Relaxed surfaces of Hf4N3 (R-3m)

Miller indices refer to the conventional cell with roughly a = 3.2 Å, c = 30.9 Å. A slab's termination, or an adsorbate's site, needn't be the most stable one. Unless it was free, the lattice is the bulk crystal's, which may come from another functional.

A (10-17) slab (20 Hf and 15 N atoms), relaxed in PBEsol:
35
Lattice="3.1953 0 0 -1.5976 12.1521 0 0 0 24.9533" pbc="T T F"
N 1.598 0.184 7.566
Hf 1.598 10.843 7.568
Hf 0 1.753 7.837
N 1.597 3.336 7.777
N 1.597 6.453 7.883
Hf 0 4.895 8.02
Hf -0.001 7.977 8.104
Hf 1.598 0.039 9.887
N -0.001 1.628 9.955
Hf 1.597 3.183 10.109
N 0 4.783 10.156
Hf 1.597 6.41 10.211
N -0.001 7.973 10.319
Hf 1.596 9.556 10.353
Hf -0.001 1.541 12.211
N 1.597 3.108 12.348
Hf 0 4.664 12.418
N 1.598 6.271 12.477
Hf 0 7.877 12.535
N 1.598 9.434 12.606
Hf 0.001 11 12.742
Hf 1.599 2.986 14.6
N 0.001 4.569 14.634
Hf 1.598 6.132 14.742
N 0 7.759 14.798
Hf 1.598 9.359 14.844
N 0.001 10.913 14.998
Hf 0 0.351 15.066
Hf 0.001 4.565 16.849
Hf 0 7.647 16.933
N 1.598 6.088 17.07
Hf 0 10.788 17.116
N 1.598 9.206 17.176
N 0 0.206 17.387
Hf 1.597 1.699 17.386

A (1 0 -1 10) slab (20 Hf and 15 N atoms), relaxed in PBEsol:
35
Lattice="3.1953 0 0 0 13.8226 0 0 0 24.2865" pbc="T T F"
N 1.598 1.268 7.632
Hf 0 2.814 7.606
N 1.598 11.997 8.025
Hf 0 13.568 8.005
N 1.598 8.854 8.327
Hf 0 10.442 8.353
Hf 0 7.379 8.553
Hf 1.598 4.732 9.509
N 0 3.165 9.725
Hf 1.598 1.613 9.912
N 0 -0.001 10.124
Hf 1.598 12.226 10.348
N 0 10.676 10.478
Hf 1.598 9.108 10.649
Hf 0 6.572 11.553
N 1.598 5.003 11.724
Hf 0 3.445 11.909
N 1.598 1.847 12.143
Hf 0 0.248 12.378
N 1.598 12.513 12.562
Hf 0 10.943 12.734
Hf 1.598 8.407 13.637
N 0 6.84 13.808
Hf 1.598 5.29 13.938
N 0 3.694 14.163
Hf 1.598 2.081 14.375
N 0 0.528 14.562
Hf 1.598 12.784 14.777
Hf 0 10.136 15.733
Hf 0 7.074 15.933
N 1.598 8.662 15.959
Hf 0 3.947 16.282
N 1.598 5.519 16.262
Hf 0 0.88 16.681
N 1.598 2.425 16.655

A (10-14) slab (16 Hf and 12 N atoms), relaxed in PBEsol:
28
Lattice="3.1953 0 0 0 10.936 0 0 0 25.4135" pbc="T T F"
Hf 0 3.807 7.623
N 1.598 5.177 7.877
Hf 0 6.61 8.541
N 1.598 8.149 8.825
Hf 0 9.59 9.365
N 1.598 0.164 9.644
Hf 0 1.693 9.987
Hf 1.598 4.458 10.125
N 0 6.004 10.588
Hf 1.598 7.472 11.071
N 0 9.056 11.382
Hf 1.598 10.629 11.858
N 0 1.216 12.156
Hf 1.598 2.696 12.652
Hf 0 5.439 12.762
N 1.598 6.92 13.258
Hf 0 8.442 13.556
N 1.598 10.015 14.031
Hf 0 0.663 14.342
N 1.598 2.131 14.825
Hf 0 3.677 15.289
Hf 1.598 6.442 15.426
N 0 7.972 15.769
Hf 1.598 9.481 16.048
N 0 10.922 16.589
Hf 1.598 1.525 16.873
N 0 2.959 17.536
Hf 1.598 4.329 17.791
